Relaxed structures: P63/mmc K3As(0001) on I41/amd BaCu2O2(100)

2 cells of K3As(0001) on 1 of BaCu2O2(100), with [11-20] along [010]; the film is strained by +0.6% and −1.1% in the plane and +0.1% along its normal. The learned potential PET-MAD placed the film on the substrate, for up to three pairs of terminations. DFT then relaxed up to 6 Å on each side of the interface, with the rest of the substrate held and the rest of the film rigid, and the same atoms of each slab alone.

The interface (10 As, 14 Ba, 28 Cu, 30 K and 28 O atoms), relaxed in r2SCAN+rVV10:
110
Lattice="5.6927 0 0 0 10.027 0 0 0 57.6" pbc="T T F"
Cu 0.001 0.517 6.885
Ba 2.846 2.363 7.254
O 5.691 2.365 7.266
Ba 0.003 5.028 7.268
Cu 1.424 8.655 7.283
Cu 4.264 8.655 7.287
O 2.842 4.833 7.428
O 5.691 7.541 7.427
O 2.844 9.768 7.464
Cu 2.846 6.012 8.786
Cu 5.692 1.603 9.005
O 2.845 2.545 10.108
Cu 1.413 3.698 10.104
Cu 4.274 3.699 10.104
O 5.691 4.87 10.118
O 2.847 7.3 10.11
O 5.69 0.151 10.186
Ba 0 7.489 10.153
Ba 2.847 9.96 10.165
Cu 0 1.253 11.608
Cu 2.846 6.267 11.608
O 0 2.403 13.031
Ba 2.846 2.507 13.031
Ba 0 5.013 13.031
O 2.846 5.117 13.031
O 0 7.624 13.031
Cu 1.423 8.774 13.031
Cu 4.269 8.774 13.031
O 2.846 9.923 13.031
Cu 0 1.253 14.454
Cu 2.846 6.267 14.454
Ba 2.846 0 15.877
O 0 0.104 15.877
O 2.846 2.61 15.877
Cu 1.423 3.76 15.877
Cu 4.269 3.76 15.877
O 0 4.91 15.877
O 2.846 7.417 15.877
Ba 0 7.52 15.877
Cu 0 1.253 17.301
Cu 2.846 6.267 17.301
O 0 2.403 18.724
Ba 2.846 2.507 18.724
Ba 0 5.013 18.724
O 2.846 5.117 18.724
O 0 7.624 18.724
Cu 1.423 8.774 18.724
Cu 4.269 8.774 18.724
O 2.846 9.923 18.724
Cu 2.853 6.261 20.143
Cu 0.018 1.356 20.228
Cu 4.238 3.801 21.548
Ba 0.037 7.593 21.53
Ba 2.889 0.013 21.558
O 2.821 2.647 21.552
Cu 1.406 3.803 21.558
O 5.669 4.941 21.566
O 2.855 7.395 21.566
O 0.042 0.252 21.686
Cu 2.85 6.163 22.93
Cu 5.686 1.288 23.206
Ba 2.797 2.513 24.336
O 2.873 5.031 24.347
Ba 5.568 5.084 24.297
O 0.192 7.668 24.269
Cu 4.427 8.748 24.316
Cu 1.522 8.904 24.34
O 3.025 9.918 24.32
O 5.585 2.455 24.63
K 2.242 6.649 26.245
Cu 0.435 2.34 26.431
K 3.833 0.24 26.871
K 4.016 4.151 28.357
As 1.168 2.316 28.548
K 1.038 9.009 28.474
As 3.958 7.462 28.831
K 1.109 5.792 30.164
K 3.957 0.68 30.31
K 1.116 2.398 31.998
K 3.962 7.412 31.998
As 3.962 0.735 33.709
K 3.963 4.071 33.709
As 1.116 5.748 33.709
K 1.116 9.085 33.709
K 1.116 2.399 35.418
K 3.962 7.412 35.418
K 3.961 0.726 37.086
K 1.115 5.739 37.086
As 1.115 2.389 38.796
K 3.961 4.066 38.796
As 3.961 7.403 38.796
K 1.115 9.08 38.796
K 3.961 0.726 40.506
K 1.115 5.739 40.506
K 1.116 2.398 42.175
K 3.962 7.412 42.175
As 3.962 0.735 43.886
K 3.963 4.071 43.885
As 1.116 5.748 43.886
K 1.116 9.085 43.885
K 1.116 2.399 45.595
K 3.962 7.412 45.595
K 3.957 0.721 47.282
K 1.11 5.735 47.282
As 1.104 2.36 49.028
K 3.96 4.056 49.022
As 3.951 7.373 49.028
K 1.114 9.069 49.022
K 3.96 0.747 50.785
K 1.113 5.761 50.785

The strained slab of P63/mmc K3As(0001) alone (10 As and 30 K atoms), relaxed in r2SCAN+rVV10:
40
Lattice="5.6927 0 0 0 10.027 0 0 0 38.4" pbc="T T F"
K 1.182 6.383 7.198
K 4.033 0.342 7.302
K 4.048 3.986 8.508
As 4.036 7.359 8.992
As 1.205 2.27 9.081
K 1.193 9.053 9.638
K 4.051 0.972 10.735
K 1.227 5.463 10.666
K 1.209 2.351 12.415
K 4.055 7.364 12.415
As 4.055 0.687 14.126
K 4.056 4.024 14.126
As 1.209 5.701 14.126
K 1.209 9.037 14.126
K 1.209 2.351 15.836
K 4.055 7.365 15.836
K 4.054 0.678 17.504
K 1.208 5.692 17.504
As 1.208 2.342 19.213
K 4.054 4.019 19.213
As 4.054 7.355 19.213
K 1.208 9.032 19.213
K 4.054 0.678 20.924
K 1.208 5.691 20.924
K 1.209 2.351 22.592
K 4.055 7.364 22.592
As 4.055 0.687 24.303
K 4.056 4.024 24.303
As 1.209 5.701 24.303
K 1.209 9.037 24.303
K 1.209 2.351 26.012
K 4.055 7.365 26.012
K 4.05 0.674 27.699
K 1.204 5.687 27.699
As 1.198 2.312 29.445
K 4.054 4.008 29.439
As 4.044 7.326 29.445
K 1.207 9.022 29.439
K 4.053 0.7 31.202
K 1.206 5.713 31.202
